Relaxed structures: F-43m ZnS(110) on P21/m ZrSe3(001)

1 cell of ZnS(110) on 1 of ZrSe3(001), with [1-10] along [010]; the film is strained by +0.9% and −1.0% in the plane and −0.1% along its normal. The learned potential PET-MAD placed the film on the substrate, for up to three pairs of terminations. DFT then relaxed up to 6 Å on each side of the interface, with the rest of the substrate held and the rest of the film rigid, and the same atoms of each slab alone.

The interface (10 S, 18 Se, 10 Zn and 6 Zr atoms), relaxed in r2SCAN+rVV10:
44
Lattice="3.761 0 0 0 5.4177 0 0 0 60.48" pbc="T T F"
Se 0.942 5.232 7.731
Se 0.933 2.155 7.756
Zr 2.818 0.978 9.377
Se 2.821 3.69 10.364
Se 0.939 0.977 11.359
Zr 0.94 3.688 12.345
Se 2.821 2.49 13.949
Se 2.821 4.844 14.007
Se 0.94 1.056 17.186
Se 0.94 3.41 17.243
Zr 2.821 2.211 18.848
Se 2.821 4.924 19.82
Se 0.94 2.209 20.836
Zr 0.94 4.922 21.809
Se 2.821 3.724 23.413
Se 2.821 0.66 23.471
Se 0.94 2.29 26.65
Se 0.94 4.644 26.707
Zr 2.821 3.445 28.312
Se 2.821 0.732 29.279
Se 0.94 3.456 30.298
Zr 0.941 0.741 31.269
Se 2.821 2.016 32.734
Se 2.822 5.105 33.065
S 0.941 3.024 35.545
Zn 2.822 4.194 35.948
S 2.822 0.417 37.524
Zn 0.942 1.782 37.47
S 0.943 3.111 39.403
Zn 2.823 4.476 39.424
S 2.823 0.413 41.306
Zn 0.944 1.778 41.307
S 0.943 3.122 43.204
Zn 2.824 4.486 43.205
S 2.823 0.413 45.101
Zn 0.944 1.778 45.102
S 0.943 3.122 46.999
Zn 2.824 4.486 46.999
S 2.823 0.396 48.916
Zn 0.943 1.767 48.867
S 0.941 3.124 50.771
Zn 2.823 4.49 50.873
Zn 0.938 1.397 52.24
S 2.819 0.323 52.81

The strained slab of F-43m ZnS(110) alone (10 S and 10 Zn atoms), relaxed in r2SCAN+rVV10:
20
Lattice="3.761 0 0 0 5.4177 0 0 0 30.72" pbc="T T F"
S 0.941 3.04 6.702
Zn 2.821 4.112 7.272
Zn 0.946 1.79 8.639
S 2.825 0.422 8.744
S 0.944 3.113 10.599
Zn 2.826 4.482 10.646
S 2.826 0.423 12.514
Zn 0.946 1.788 12.515
S 0.945 3.132 14.412
Zn 2.826 4.497 14.412
S 2.826 0.423 16.309
Zn 0.946 1.788 16.31
S 0.945 3.132 18.207
Zn 2.826 4.497 18.208
S 2.825 0.407 20.124
Zn 0.945 1.778 20.075
S 0.944 3.134 21.979
Zn 2.825 4.501 22.081
Zn 0.94 1.407 23.448
S 2.821 0.333 24.018
